Relaxed structures: Im-3m Li(110) on C2/m Sr2Ru3O10(100)

17 cells of Li(110) on 4 of Sr2Ru3O10(100), with [1-12] along [011]; the film is strained by +0.7% and −0.9% in the plane and +0.0% along its normal. The learned potential PET-MAD placed the film on the substrate, for up to three pairs of terminations. DFT then relaxed up to 6 Å on each side of the interface, with the rest of the substrate held and the rest of the film rigid, and the same atoms of each slab alone.

The interface (Li85O120Ru36Sr24), relaxed in r2SCAN+rVV10:
265
Lattice="5.5284 6.5412 0 -11.0569 13.0824 0 0 0 38.4" pbc="T T F"
O 0.013 2.201 6.634
O -5.515 8.742 6.634
O 0.013 8.742 6.634
O -5.515 15.284 6.634
Sr -2.756 8.69 6.766
Sr 2.772 8.69 6.766
Sr -8.285 15.231 6.766
Sr -2.756 15.231 6.766
O 0.008 6.142 6.885
O -5.521 12.683 6.885
O 0.008 12.683 6.885
O -5.521 19.225 6.885
O -2.757 6.132 7.077
O 2.771 6.132 7.077
O -8.286 12.673 7.077
O -2.757 12.673 7.077
O -1.36 3.977 8.101
O 1.377 3.977 8.101
O -6.888 10.518 8.101
O -4.152 10.518 8.101
O -1.36 10.518 8.101
O 1.377 10.518 8.101
O -6.888 17.06 8.101
O -4.152 17.059 8.101
Ru -4.272 5.96 8.316
Ru -1.24 5.96 8.315
Ru 1.256 5.96 8.316
Ru 4.289 5.96 8.315
Ru -9.801 12.501 8.316
Ru -6.768 12.501 8.315
Ru -4.272 12.501 8.316
Ru -1.239 12.501 8.315
Ru 0.007 2.687 8.355
Ru -5.522 9.228 8.355
Ru 0.007 9.228 8.355
Ru -5.522 15.77 8.355
O -4.107 7.871 8.636
O -1.403 7.87 8.632
O 1.421 7.871 8.636
O 4.125 7.87 8.632
O -9.636 14.412 8.636
O -6.932 14.411 8.632
O -4.107 14.412 8.636
O -1.403 14.411 8.632
O -2.756 5.72 9.469
O 2.772 5.72 9.469
O -8.285 12.261 9.469
O -2.756 12.261 9.469
O 0.008 5.767 9.793
O -5.52 12.308 9.793
O 0.008 12.308 9.793
O -5.52 18.849 9.793
O 0.011 2.801 10.163
O -5.518 9.343 10.163
O 0.011 9.343 10.163
Sr -2.759 9.749 10.202
Sr 2.77 9.749 10.202
O -5.518 15.884 10.163
Sr -8.287 16.29 10.202
Sr -2.759 16.29 10.202
Sr 0 0.801 11.804
Sr -5.528 7.342 11.804
Sr 0 7.343 11.804
O -2.764 7.798 11.813
O 2.764 7.798 11.813
Sr -5.528 13.884 11.804
O -8.293 14.34 11.813
O -2.764 14.34 11.813
O -2.764 4.651 12.196
O 2.764 4.651 12.196
O -8.293 11.192 12.196
O -2.764 11.192 12.196
O 0 4.701 12.463
O -5.528 11.242 12.463
O 0 11.242 12.463
O -5.528 17.783 12.463
O -1.392 2.652 13.57
O 1.392 2.652 13.57
O -6.92 9.193 13.57
O -4.136 9.193 13.57
O -1.392 9.193 13.57
O 1.392 9.193 13.57
O -6.92 15.734 13.57
O -4.136 15.734 13.57
Ru -1.498 4.597 13.663
Ru 1.498 4.597 13.663
Ru -2.764 7.868 13.663
Ru 2.764 7.868 13.663
Ru -7.027 11.138 13.663
Ru -4.03 11.138 13.663
Ru -1.498 11.138 13.663
Ru 1.498 11.138 13.663
Ru -8.293 14.409 13.663
Ru -2.764 14.409 13.663
Ru -7.027 17.68 13.663
Ru -4.03 17.68 13.663
O -4.136 6.543 13.757
O -1.392 6.543 13.757
O 1.392 6.543 13.757
O 4.136 6.543 13.757
O -9.665 13.084 13.757
O -6.92 13.084 13.757
O -4.137 13.084 13.757
O -1.392 13.084 13.757
O 0 4.493 14.864
O -5.528 11.035 14.864
O 0 11.035 14.864
O -5.528 17.576 14.864
O -2.764 4.543 15.131
O 2.764 4.543 15.131
O -8.293 11.085 15.131
O -2.764 11.085 15.131
Sr 0 1.852 15.523
O -2.764 7.937 15.514
O 2.764 7.937 15.514
Sr -5.528 8.393 15.523
Sr 0 8.393 15.523
O -8.293 14.478 15.514
O -2.764 14.478 15.514
Sr -5.528 14.934 15.523
O -4.677 13.038 16.901
Sr 2.55 5.921 17.032
O -0.241 6.4 17.022
O 5.071 6.362 16.964
Sr -2.847 5.847 17.097
Sr -2.277 12.247 17.096
Sr -8.291 12.393 17.063
O -5.38 6.647 17.279
O 0.085 3.39 17.69
O 0.097 9.798 17.651
O -5.349 9.784 17.799
O -5.289 16.51 17.753
O -2.577 3.348 17.973
O 2.929 3.63 18.033
O -2.631 9.816 18.04
O -8.12 9.976 18.12
Ru -5.208 13.222 18.543
O -6.668 14.493 18.637
Ru 5.469 6.475 18.663
O -9.708 14.354 18.737
Ru 0.003 6.514 18.76
O 1.464 7.799 18.874
Ru 1.335 3.246 19.147
Ru -5.37 6.594 19.096
Ru 1.377 9.751 19.105
O -6.581 12.017 19.079
Ru -1.116 3.253 19.239
O -4.009 5.208 19.231
Ru -1.095 9.767 19.225
Ru -6.589 16.39 19.201
Ru -6.58 9.932 19.279
Ru -4.098 9.896 19.295
O -1.212 11.767 19.327
O -9.629 11.901 19.256
Ru -4.145 16.442 19.334
O 1.386 5.316 19.407
O 4.362 7.813 19.442
O -3.967 11.9 19.352
O -1.241 5.2 19.498
O -1.208 7.775 19.501
O -6.734 7.99 19.489
O -4.05 7.94 19.598
O -4.28 14.403 19.735
O 4.391 5.301 19.866
Sr -8.097 13.499 20.252
O -8.155 16.042 20.568
O -2.631 3.132 20.671
O 0.239 9.705 20.734
O -2.534 9.925 20.666
O -8.121 10.046 20.736
Li -5.411 11.919 20.729
Sr 2.56 6.937 20.791
Sr -2.527 13.17 20.83
Li 0.076 1.343 20.911
O 0.187 3.179 20.861
Sr -2.788 6.379 20.88
O -5.342 10.076 20.94
Li 0.244 5.084 20.978
Li -5.477 8.221 20.998
O -5.395 16.394 20.96
Li -4.948 18.369 21.048
Li -0.55 11.286 21.116
Li -0.453 8.103 21.245
Li -5.63 14.534 21.29
O -5.433 6.432 21.363
Li -7.059 17.161 21.513
Li 1.699 2.564 21.936
O 0.315 6.639 21.925
Li 1.601 9.886 21.92
Li -6.885 10.792 21.918
Li -1.349 3.307 21.95
Li -3.696 9.886 22.004
O -6.476 12.852 22.022
O -9.827 13.526 22.037
Li -3.784 16.239 22.025
Li -8.219 13.007 22.857
Li -5.2 6.4 23.052
Li 0.593 6.856 23.638
Li -10.722 13.404 23.626
Li -5.766 12.911 23.671
Li -1.87 5.458 24.56
Li -6.377 9.078 24.596
Li -1.422 9.188 24.6
Li -5.601 16.6 24.595
Li 3.053 5.238 24.676
Li 3.28 8.589 24.696
Li 0.458 3.579 24.76
Li -3.534 14.511 24.758
Li 1.151 10.706 24.852
Li -3.974 10.903 24.874
Li -1.524 12.405 24.897
Li -8.057 14.992 24.912
Li -3.843 7.627 24.968
Li -8.407 11.194 24.973
Li 0.294 1.933 27.11
Li 2.896 3.472 27.11
Li -1.982 3.857 27.11
Li 0.62 5.396 27.11
Li -4.258 5.781 27.11
Li 3.221 6.935 27.11
Li -1.657 7.32 27.11
Li 0.945 8.859 27.11
Li -3.933 9.244 27.11
Li -1.331 10.783 27.11
Li -6.21 11.168 27.11
Li -3.608 12.707 27.11
Li -8.486 13.092 27.11
Li -1.006 14.246 27.11
Li -5.884 14.631 27.11
Li -3.283 16.17 27.11
Li -5.559 18.094 27.11
Li 0.129 0.206 29.526
Li 0.454 3.669 29.526
Li 3.055 5.208 29.526
Li -1.823 5.593 29.526
Li 0.779 7.132 29.526
Li -4.099 7.516 29.526
Li 3.381 8.671 29.526
Li -1.497 9.056 29.526
Li -6.375 9.44 29.526
Li 1.104 10.595 29.526
Li -3.774 10.979 29.526
Li -8.652 11.364 29.526
Li -1.172 12.518 29.526
Li -6.05 12.903 29.526
Li -3.449 14.442 29.526
Li -8.327 14.827 29.526
Li -5.725 16.366 29.526
Li 0.28 1.941 31.887
Li 2.882 3.48 31.887
Li -1.996 3.865 31.887
Li 0.606 5.404 31.887
Li -4.272 5.789 31.887
Li 3.207 6.943 31.887
Li -1.671 7.328 31.887
Li 0.931 8.867 31.887
Li -3.947 9.252 31.887
Li -1.346 10.791 31.887
Li -6.223 11.176 31.887
Li -3.622 12.715 31.887
Li -8.5 13.1 31.887
Li -1.02 14.254 31.887
Li -5.898 14.639 31.887
Li -3.297 16.178 31.887
Li -5.573 18.102 31.887

The strained slab of Im-3m Li(110) alone (Li85), relaxed in r2SCAN+rVV10:
85
Lattice="5.5284 6.5412 0 -11.0569 13.0824 0 0 0 23.04" pbc="T T F"
Li 0.323 1.948 6.746
Li 2.925 3.487 6.746
Li -1.953 3.872 6.746
Li 0.648 5.411 6.746
Li -4.23 5.796 6.746
Li 3.25 6.95 6.746
Li -1.628 7.335 6.746
Li -6.506 7.72 6.746
Li 0.973 8.874 6.746
Li -3.905 9.259 6.746
Li -1.303 10.798 6.746
Li -6.181 11.183 6.746
Li -3.579 12.722 6.746
Li -8.457 13.107 6.746
Li -5.856 14.646 6.746
Li -3.254 16.185 6.746
Li -5.53 18.109 6.746
Li 0.171 0.212 9.106
Li 0.496 3.675 9.106
Li 3.098 5.214 9.106
Li -1.78 5.599 9.106
Li 0.822 7.138 9.106
Li -4.056 7.523 9.106
Li 3.423 8.677 9.106
Li -1.455 9.062 9.106
Li -6.333 9.447 9.106
Li 1.147 10.601 9.106
Li -3.731 10.986 9.106
Li -8.609 11.371 9.106
Li -1.13 12.525 9.106
Li -6.008 12.91 9.106
Li -3.406 14.449 9.106
Li -8.284 14.834 9.106
Li -5.683 16.373 9.106
Li 0.338 1.939 11.517
Li 2.94 3.478 11.517
Li -1.938 3.863 11.517
Li 0.664 5.402 11.517
Li -4.214 5.787 11.517
Li 3.265 6.941 11.517
Li -1.613 7.326 11.517
Li -6.491 7.711 11.517
Li 0.989 8.865 11.517
Li -3.889 9.25 11.517
Li -1.288 10.789 11.517
Li -6.166 11.174 11.517
Li -3.564 12.713 11.517
Li -8.442 13.098 11.517
Li -5.84 14.637 11.517
Li -3.239 16.176 11.517
Li -5.515 18.1 11.517
Li 0.172 0.211 13.933
Li 0.498 3.674 13.933
Li 3.099 5.213 13.933
Li -1.779 5.598 13.933
Li 0.823 7.137 13.933
Li -4.055 7.522 13.933
Li 3.424 8.677 13.933
Li -1.454 9.061 13.933
Li -6.332 9.446 13.933
Li 1.148 10.6 13.933
Li -3.73 10.985 13.933
Li -8.608 11.37 13.933
Li -1.128 12.524 13.933
Li -6.006 12.909 13.933
Li -3.405 14.448 13.933
Li -8.283 14.833 13.933
Li -5.681 16.372 13.933
Li 0.324 1.947 16.294
Li 2.926 3.486 16.294
Li -1.952 3.871 16.294
Li 0.65 5.41 16.294
Li -4.228 5.795 16.294
Li 3.251 6.949 16.294
Li -1.627 7.334 16.294
Li -6.505 7.719 16.294
Li 0.975 8.873 16.294
Li -3.903 9.258 16.294
Li -1.302 10.797 16.294
Li -6.18 11.182 16.294
Li -3.578 12.721 16.294
Li -8.456 13.106 16.294
Li -5.854 14.645 16.294
Li -3.253 16.184 16.294
Li -5.529 18.108 16.294
